Relaxed structures: P-6m2 WC(11-20) on I4/mcm Ta5Ge3(101)

4 cells of WC(11-20) on 1 of Ta5Ge3(101), with [1-102] along [1-1-1]; the film is strained by +0.1% and −0.1% in the plane and +0.1% along its normal. The learned potential PET-MAD placed the film on the substrate, for up to three pairs of terminations. DFT then relaxed up to 6 Å on each side of the interface, with the rest of the substrate held and the rest of the film rigid, and the same atoms of each slab alone.

The interface (32 C, 18 Ge, 30 Ta and 32 W atoms), relaxed in r2SCAN+rVV10:
112
Lattice="7.5759 0 0 0.8725 7.5255 0 0 0 38.4" pbc="T T F"
Ge 3.168 0.622 7.093
Ge 4.812 4.164 7.299
Ta 0.569 0.57 7.405
Ta 6.141 6.508 7.501
Ge 0.971 5.353 7.66
Ta 2.313 3.03 7.784
Ta 5.354 1.666 8.271
Ta 3.363 6.031 8.743
Ge 7.702 2.324 9.388
Ta 6.409 4.652 9.568
Ge 4.01 3.542 9.696
Ta 8.183 7.232 9.659
Ta 2.557 1.222 9.876
Ge 5.467 7.077 10.131
Ta 1.547 4.332 10.437
Ta 5.487 1.854 11.206
Ge 2.388 6.609 11.591
Ta 4.496 5.013 11.863
Ge 3.061 2.738 11.994
Ta 7.31 6.481 11.991
Ta 0.621 1.561 12.112
Ge 6.842 3.845 12.371
Ta 3.613 0.206 12.792
Ta 1.622 4.457 13.477
Ge 5.969 0.818 13.898
Ta 4.614 3.102 14.157
Ge 2.181 1.943 14.28
Ta 6.405 5.706 14.28
Ta 1.622 7.185 14.402
Ge 3.751 5.578 14.653
Ta 7.338 2.769 15.087
Ta 3.752 0.342 15.732
Ge 0.602 5.076 16.164
Ta 2.752 3.477 16.4
Ge 1.329 1.176 16.608
Ta 5.518 4.905 16.599
Ta 6.471 0.045 16.721
Ge 5.064 2.294 16.939
Ta 2.739 6.214 17.267
Ta 7.413 2.922 17.955
Ge 5.175 6.832 18.381
Ta 2.84 1.493 18.84
Ge 0.291 0.456 19.022
Ta 4.727 4.082 18.997
Ta 7.485 5.629 19.022
Ge 1.997 4.026 19.064
Ta 5.419 1.478 19.836
Ta 3.04 6.266 20.068
C 3.473 1.37 21.149
C 5.504 3.289 21.153
C 7.635 5.192 21.238
W 1.296 1.632 21.274
W 3.398 3.524 21.298
W 5.548 5.47 21.294
W 7.677 7.266 21.42
C 2.154 7.12 21.632
W 7.183 3.578 22.634
C 7.241 1.409 22.736
W 5.065 1.696 22.67
C 1.761 3.235 22.679
C 3.893 5.121 22.737
W 1.722 5.428 22.747
C 6.017 7.023 22.741
W 3.851 7.334 22.756
C 5.574 3.256 24.148
C 3.46 1.383 24.169
W 1.285 1.693 24.182
W 3.403 3.56 24.184
C 7.678 5.12 24.17
W 5.511 5.442 24.184
C 2.222 7.017 24.211
W 7.621 7.332 24.212
C 7.245 1.38 25.638
W 5.074 1.689 25.622
C 1.779 3.252 25.632
W 7.183 3.566 25.619
C 3.895 5.133 25.64
W 1.721 5.443 25.636
C 6.005 7.019 25.641
W 3.838 7.328 25.637
C 3.461 1.367 27.083
W 1.288 1.685 27.087
C 5.573 3.248 27.083
W 3.4 3.566 27.087
C 7.685 5.129 27.083
W 5.512 5.447 27.087
C 2.221 7.011 27.083
W 7.624 7.329 27.087
C 7.248 1.368 28.532
W 5.069 1.692 28.532
C 1.785 3.249 28.532
W 7.181 3.574 28.532
C 3.897 5.131 28.532
W 1.717 5.455 28.532
C 6.009 7.012 28.532
W 3.829 7.336 28.532
C 3.449 1.381 30.003
W 1.283 1.69 30.034
C 5.561 3.262 30.003
W 3.395 3.571 30.034
C 7.673 5.144 30.003
W 5.508 5.453 30.034
C 2.209 7.025 30.003
W 7.62 7.334 30.034
C 7.166 1.462 31.297
W 5.139 1.612 31.331
C 1.702 3.344 31.297
W 7.251 3.493 31.331
C 3.814 5.225 31.297
W 1.787 5.374 31.331
C 5.927 7.106 31.297
W 3.899 7.256 31.331

The strained slab of P-6m2 WC(11-20) alone (32 C and 32 W atoms), relaxed in r2SCAN+rVV10:
64
Lattice="7.5759 0 0 0.8725 7.5255 0 0 0 23.04" pbc="T T F"
W 1.287 1.633 6.535
W 3.399 3.515 6.535
W 5.511 5.396 6.535
W 7.623 7.277 6.535
C 3.315 1.483 6.584
C 5.427 3.364 6.584
C 7.539 5.246 6.584
C 2.075 7.127 6.584
C 7.175 1.402 7.881
W 5.012 1.704 7.882
C 1.711 3.283 7.881
W 7.124 3.585 7.882
C 3.823 5.165 7.881
W 1.66 5.467 7.882
C 5.935 7.046 7.881
W 3.772 7.348 7.882
C 3.4 1.387 9.352
W 1.226 1.702 9.352
C 5.512 3.268 9.352
W 3.338 3.583 9.352
C 7.624 5.149 9.352
W 5.45 5.465 9.352
C 2.161 7.031 9.352
W 7.562 7.346 9.352
C 7.189 1.386 10.804
W 5.018 1.697 10.797
C 1.725 3.268 10.804
W 7.13 3.578 10.797
C 3.837 5.149 10.804
W 1.666 5.46 10.797
C 5.949 7.031 10.804
W 3.778 7.341 10.797
C 3.402 1.382 12.25
C 5.514 3.263 12.25
C 7.626 5.144 12.25
C 2.163 7.026 12.25
W 1.229 1.7 12.254
W 3.341 3.581 12.254
W 5.454 5.462 12.254
W 7.566 7.344 12.254
C 7.19 1.383 13.698
W 5.01 1.707 13.699
C 1.726 3.264 13.698
W 7.122 3.589 13.699
C 3.838 5.146 13.698
W 1.658 5.47 13.699
C 5.95 7.027 13.698
W 3.77 7.351 13.699
C 3.39 1.396 15.169
W 1.225 1.705 15.201
C 5.502 3.277 15.169
W 3.337 3.586 15.201
C 7.614 5.159 15.169
W 5.449 5.468 15.201
C 2.151 7.04 15.169
W 7.561 7.349 15.201
C 7.107 1.477 16.463
W 5.08 1.627 16.497
C 1.644 3.359 16.463
W 7.192 3.508 16.497
C 3.756 5.24 16.463
W 1.728 5.389 16.497
C 5.868 7.121 16.463
W 3.84 7.271 16.497

The interface (32 C, 18 Ge, 30 Ta and 32 W atoms), relaxed in r2SCAN+rVV10:
112
Lattice="7.5759 0 0 0.8725 7.5255 0 0 0 38.4" pbc="T T F"
Ta 3.309 5.873 7.002
Ge 4.755 3.852 7.401
Ge 3.346 0.684 7.495
Ta 7.198 3.397 7.777
Ta 0.748 0.693 8.103
Ta 6.06 6.332 8.164
Ta 2.396 3.045 8.44
Ge 1.056 5.489 8.381
Ta 5.337 1.665 8.961
Ta 3.461 5.962 9.615
Ge 7.689 2.296 10.172
Ta 6.361 4.606 10.276
Ge 4.022 3.493 10.386
Ta 8.175 7.228 10.371
Ta 2.527 1.202 10.608
Ge 5.517 7.12 10.822
Ta 1.523 4.329 11.152
Ta 5.494 1.858 11.961
Ge 2.372 6.612 12.33
Ta 4.485 5.004 12.589
Ge 3.054 2.72 12.712
Ta 7.278 6.483 12.712
Ta 0.621 1.561 12.835
Ge 6.842 3.845 13.094
Ta 3.613 0.206 13.515
Ta 1.622 4.457 14.199
Ge 5.969 0.818 14.62
Ta 4.627 3.105 14.864
Ge 2.177 1.925 14.995
Ta 6.4 5.71 15.034
Ta 1.614 7.195 15.141
Ge 3.743 5.591 15.399
Ta 7.34 2.776 15.814
Ta 3.764 0.368 16.476
Ge 0.619 5.051 16.878
Ta 2.82 3.466 17.06
Ta 6.517 0.018 17.355
Ge 1.326 1.228 17.362
Ta 5.518 4.886 17.37
Ge 5.146 2.291 17.686
Ta 2.698 6.264 18.01
Ta 7.483 2.911 18.84
Ge 5.083 6.846 19.015
Ge 2.149 4.175 19.424
Ta 2.781 1.579 19.679
Ta 7.376 5.718 19.741
Ge 0.409 0.429 19.854
Ta 4.755 4.015 19.873
W 6.322 1.877 21.317
C 4.205 2.167 21.256
C 6.342 4.079 21.287
C 2.148 0.303 21.411
W 2.95 5.659 21.379
W 5.13 7.486 21.439
W 0.861 3.724 21.488
C 0.857 5.836 21.572
C 5.873 0.298 22.822
W 2.577 1.864 22.769
C 0.368 2.161 22.804
W 4.676 3.763 22.77
C 2.53 4.08 22.812
W 6.794 5.63 22.822
C 4.588 5.94 22.807
W 1.327 7.518 22.814
C 4.18 2.187 24.245
C 2.058 0.307 24.257
W 6.345 1.874 24.265
W 0.887 3.749 24.289
C 6.286 4.065 24.256
W 3.002 5.635 24.276
C 0.831 5.952 24.281
W 5.113 7.521 24.282
C 5.854 0.306 25.726
W 2.563 1.874 25.714
C 0.389 2.185 25.723
W 4.673 3.754 25.711
C 2.506 4.063 25.729
W 6.784 5.637 25.723
C 4.615 5.948 25.725
W 1.322 7.521 25.719
C 2.06 0.308 27.171
W 6.35 1.876 27.174
C 4.172 2.19 27.171
W 0.886 3.758 27.174
C 6.284 4.071 27.171
W 2.998 5.639 27.174
C 0.82 5.952 27.171
W 5.11 7.52 27.174
C 5.849 0.308 28.619
W 2.569 1.868 28.62
C 0.386 2.189 28.619
W 4.681 3.749 28.62
C 2.498 4.071 28.619
W 6.793 5.631 28.62
C 4.61 5.952 28.619
W 1.329 7.512 28.62
C 2.073 0.295 30.09
W 6.354 1.871 30.122
C 4.185 2.176 30.09
W 0.891 3.752 30.122
C 6.297 4.058 30.09
W 3.003 5.634 30.122
C 0.833 5.939 30.09
W 5.115 7.515 30.122
W 0.384 0.066 31.418
C 5.934 0.215 31.384
W 2.497 1.947 31.418
C 0.47 2.097 31.384
W 4.609 3.828 31.418
C 2.582 3.978 31.384
W 6.721 5.71 31.418
C 4.694 5.859 31.384

The interface (32 C, 18 Ge, 30 Ta and 32 W atoms), relaxed in r2SCAN+rVV10:
112
Lattice="7.5759 0 0 0.8725 7.5255 0 0 0 38.4" pbc="T T F"
Ge 4.681 4.25 7.113
Ge 3.163 0.595 7.238
Ta 7.163 3.506 7.156
Ta 0.526 0.767 7.429
Ge 1.169 5.558 7.441
Ta 6.257 6.411 7.583
Ta 2.31 3.112 7.877
Ta 5.314 1.737 8.35
Ta 3.375 5.975 8.895
Ge 7.685 2.306 9.552
Ta 6.348 4.605 9.627
Ta 8.169 7.21 9.69
Ge 3.99 3.524 9.788
Ta 2.521 1.191 9.979
Ge 5.48 7.088 10.211
Ta 1.528 4.317 10.579
Ta 5.488 1.855 11.316
Ge 2.373 6.611 11.663
Ta 4.485 5.004 11.968
Ge 3.054 2.72 12.091
Ta 7.278 6.483 12.091
Ta 0.621 1.561 12.214
Ge 6.842 3.845 12.473
Ta 3.613 0.206 12.894
Ta 1.622 4.457 13.578
Ge 5.969 0.818 13.999
Ta 4.614 3.102 14.258
Ge 2.181 1.943 14.381
Ta 6.405 5.706 14.381
Ta 1.623 7.177 14.53
Ge 3.747 5.574 14.769
Ta 7.337 2.783 15.189
Ta 3.737 0.322 15.851
Ge 0.624 5.09 16.251
Ta 2.749 3.471 16.54
Ge 1.303 1.164 16.683
Ta 5.538 4.912 16.702
Ta 6.45 0.035 16.829
Ge 5.092 2.291 17.015
Ta 2.759 6.203 17.471
Ta 7.463 2.876 18.08
Ge 5.093 6.755 18.585
Ta 2.851 1.506 18.849
Ta 4.69 4.049 19.042
Ta 7.456 5.626 19.027
Ge 0.43 0.306 19.127
Ge 2.038 4.11 19.182
Ta 5.467 1.397 19.8
C 5.557 3.186 21.133
C 3.498 1.317 21.159
C 7.651 5.118 21.239
W 1.327 1.556 21.261
W 3.457 3.426 21.32
W 5.595 5.351 21.312
W 7.707 7.195 21.418
C 2.199 7.032 21.515
W 7.219 3.484 22.628
C 7.281 1.321 22.722
W 5.098 1.599 22.65
C 1.791 3.15 22.678
C 3.935 5.024 22.709
W 1.757 5.349 22.672
C 6.039 6.934 22.722
W 3.866 7.235 22.678
C 3.49 1.277 24.136
C 5.611 3.163 24.128
C 7.718 5.033 24.137
W 1.323 1.596 24.16
W 3.436 3.465 24.166
W 5.546 5.347 24.167
C 2.262 6.916 24.163
W 7.655 7.237 24.189
C 7.279 1.285 25.614
W 5.109 1.594 25.596
C 1.813 3.162 25.608
W 7.22 3.472 25.593
C 3.926 5.041 25.612
W 1.756 5.352 25.602
C 6.039 6.926 25.615
W 3.871 7.233 25.602
C 3.494 1.274 27.056
W 1.321 1.592 27.06
C 5.606 3.155 27.056
W 3.433 3.473 27.06
C 7.718 5.036 27.056
W 5.546 5.354 27.06
C 2.255 6.918 27.056
W 7.658 7.236 27.06
C 7.282 1.275 28.505
W 5.102 1.599 28.505
C 1.818 3.156 28.505
W 7.214 3.481 28.505
C 3.93 5.038 28.505
W 1.75 5.362 28.505
C 6.042 6.919 28.505
W 3.862 7.243 28.505
C 3.482 1.288 29.976
W 1.317 1.597 30.008
C 5.594 3.169 29.976
W 3.429 3.478 30.008
C 7.706 5.051 29.976
W 5.541 5.36 30.008
C 2.243 6.932 29.976
W 7.653 7.241 30.008
C 7.2 1.369 31.27
W 5.172 1.519 31.304
C 1.736 3.251 31.27
W 7.284 3.4 31.304
C 3.848 5.132 31.27
W 1.821 5.281 31.304
C 5.96 7.013 31.27
W 3.933 7.163 31.304
